Relaxed structures from a DFT study of the reaction Si-O + H2 → Si-H + H-O of one molecule with one Si-O bond in amorphous SiOCN with 11% H (modelled as Si40O40N18C10H14)

They can include metastable forms, forms that only their symmetry keeps from distorting, and reference structures, such as a clean host or a free molecule. Many lattices were held, and may come from another functional. Learned potentials proposed many of the starting structures, and made any amorphous part.

A cell of the film after the reaction (10 C, 16 H, 18 N, 40 O and 40 Si atoms), relaxed in r2SCAN+rVV10:
124
Lattice="11.6475 0.0188 0.1176 0.0186 11.5256 -0.0268 0.1177 -0.0266 11.4698" pbc="T T T"
O 2.339 11.357 0.002
O 0.188 4.116 0.309
N 4.079 5.756 0.367
H 6.339 3.02 0.531
Si 7.431 5.05 0.468
H 2.684 3.825 0.59
Si 5.204 7.044 0.627
C 9.317 5.126 0.78
O 11.57 6.96 0.779
Si 8.016 7.822 0.8
O 7.41 9.318 0.775
O 0.057 0.791 0.853
Si 10.376 3.59 0.949
H 3.666 8.847 1.011
Si 8.078 10.805 0.984
N 6.828 6.572 1.058
N 6.61 3.701 1.249
Si 11.213 10.81 1.269
Si 3.198 4.783 1.541
C 4.384 8.339 1.663
N 9.618 10.497 1.835
O 1.722 5.337 2
H 5.098 9.109 1.967
O 7.191 0.094 2.113
Si 0.67 6.547 2.096
N 9.024 7.681 2.168
O 0.663 10.298 2.204
O 4.046 3.633 2.38
Si 9.38 6.018 2.428
Si 5.618 3.385 2.65
H 11.374 2.263 2.781
C 10.62 3.06 2.781
N 1.667 7.816 2.83
Si 9.501 9.142 2.927
H 9.689 2.591 3.141
O 3.77 6.026 3.052
Si 3.403 7.674 3.059
O 5.768 1.88 3.245
O 8.296 5.176 3.32
C 10.94 6.044 3.325
Si 0.824 9.217 3.375
Si 6.439 0.406 3.521
H 4.472 5.649 3.62
O 5.378 10.69 3.71
O 5.883 4.508 3.84
N 10.867 8.823 3.92
O 8.263 9.361 3.967
Si 11.088 4.38 4.085
H 1.788 4.09 4.347
Si 7.087 5.449 4.345
O 6.71 7.037 4.323
N 3.906 8.312 4.567
O 1.6 9.974 4.56
Si 10.667 7.287 4.682
H 8.523 0.28 4.812
N 0.931 4.311 4.849
Si 4.944 9.686 4.934
Si 7.724 8.186 4.97
C 7.487 0.538 5.074
H 7.497 1.589 5.4
O 10.066 4.508 5.391
N 9.115 7.167 5.482
O 0.19 6.952 5.629
O 2.639 6.121 5.847
O 7.53 5.038 5.861
Si 1.097 5.624 5.953
C 6.56 9.244 5.97
Si 2.226 10.163 6.018
N 3.91 10.559 6.01
Si 3.353 7.553 6.066
Si 9.065 5.507 6.204
Si 7.051 11.034 6.545
O 4.741 7.21 6.798
O 1.344 11.339 6.75
N 2.322 8.653 6.926
H 3.566 1.943 7.286
Si 5.943 8.17 7.326
O 5.74 0.211 7.359
O 0.651 5.264 7.46
Si 4.518 10.711 7.627
O 8.144 11.039 7.733
H 2.242 3.003 7.814
N 9.53 5.291 7.831
C 2.811 2.099 8.069
O 6.868 7.066 8.142
Si 1.759 0.547 8.207
N 5.281 9.321 8.376
H 8.915 5.771 8.492
Si 11.059 5.01 8.588
Si 2.276 9.098 8.591
C 3.048 10.828 8.747
O 9.47 1.426 8.917
O 0.713 9.21 8.978
O 4.692 5.756 9.079
Si 8.826 11.449 9.136
N 11.529 3.493 9.311
O 9.927 10.26 9.256
C 0.38 0.556 9.525
Si 6.189 6.329 9.454
O 3.163 8.207 9.645
H 7.294 4.291 9.652
Si 10.732 2.021 9.755
Si 3.503 2.295 9.796
Si 11.433 10.351 9.797
O 11.05 6.05 9.854
Si 4.722 8.758 9.874
O 2.212 4.938 9.973
O 4.428 3.549 10.158
N 7.165 5.13 10.219
O 4.441 1.065 10.328
Si 3.833 5.062 10.282
Si 1.135 3.787 10.424
Si 3.685 11.175 10.429
N 5.746 7.605 10.52
H 6.874 11.28 10.648
N 2.037 2.356 10.736
C 7.901 0.087 10.808
O 4.703 10.03 10.903
H 7.838 1.167 10.99
O 9.208 7.537 11.035
Si 1.274 0.889 11.114
O 10.106 2.394 11.28
Si 10.416 6.422 11.296
O 11.46 9.95 11.365
